Relaxed crystal structures

LiTlO (Pmmn), relaxed in r2SCAN+rVV10:
{"group": "Pmmn", "origin": 2, "cell": {"a": 3.31, "b": 3.52, "c": 8.374}, "sites": [["Li", "2a", 0.25, 0.25, 0.0259], ["Tl", "2a", 0.25, 0.25, 0.6812], ["O", "2b", 0.25, 0.75, 0.1155]]}

RhOF (Pmmn), relaxed in r2SCAN+rVV10:
{"group": "Pmmn", "origin": 2, "cell": {"a": 3.087, "b": 4.016, "c": 5.502}, "sites": [["Rh", "2b", 0.25, 0.75, 0.157], ["O", "2a", 0.25, 0.25, 0.0806], ["F", "2a", 0.25, 0.25, 0.6058]]}

LiTlO (R-3m), relaxed in r2SCAN+rVV10:
{"group": "R-3m", "cell": {"a": 3.368, "c": 27.855}, "sites": [["Tl", "6c", 0, 0, 0.1036], ["O", "6c", 0, 0, 0.3788], ["Li", "6c", 0, 0, 0.3086]]}

TlOBr (P4/nmm), relaxed in r2SCAN+rVV10:
{"group": "P4/nmm", "origin": 2, "cell": {"a": 3.893, "c": 8.042}, "sites": [["Tl", "2c", 0.25, 0.25, 0.1391], ["O", "2a", 0.75, 0.25, 0], ["Br", "2c", 0.25, 0.25, 0.6617]]}

CsRbO (C2/m), relaxed in r2SCAN+rVV10:
{"group": "C2/m", "cell": {"a": 12.134, "b": 4.217, "c": 7.182, "beta": 103.38}, "sites": [["Cs", "4i", 0.3739, 0, 0.6344], ["Rb", "4i", 0.1399, 0, 0.8758], ["O", "4i", 0.2551, 0, 0.2537]]}

CsRbO (C2/m), relaxed in vdW-DF-cx:
{"group": "C2/m", "cell": {"a": 12.917, "b": 4.158, "c": 7.096, "beta": 103.05}, "sites": [["Cs", "4i", 0.3699, 0, 0.632], ["Rb", "4i", 0.1447, 0, 0.8727], ["O", "4i", 0.2515, 0, 0.2549]]}

CsRbO (Pnma), relaxed in r2SCAN+rVV10:
{"group": "Pnma", "cell": {"a": 7.381, "b": 4.828, "c": 8.479}, "sites": [["Cs", "4c", 0.0324, 0.25, 0.8379], ["Rb", "4c", 0.1344, 0.25, 0.4172], ["O", "4c", 0.2577, 0.25, 0.099]]}

CsRbO (P-62m), relaxed in r2SCAN+rVV10:
{"group": "P-62m", "cell": {"a": 7.37, "c": 4.799}, "sites": [["Rb", "3f", 0.2704, 0, 0], ["Cs", "3g", 0.6068, 0, 0.5], ["O", "2c", "1/3", "2/3", 0], ["O", "1b", 0, 0, 0.5]]}
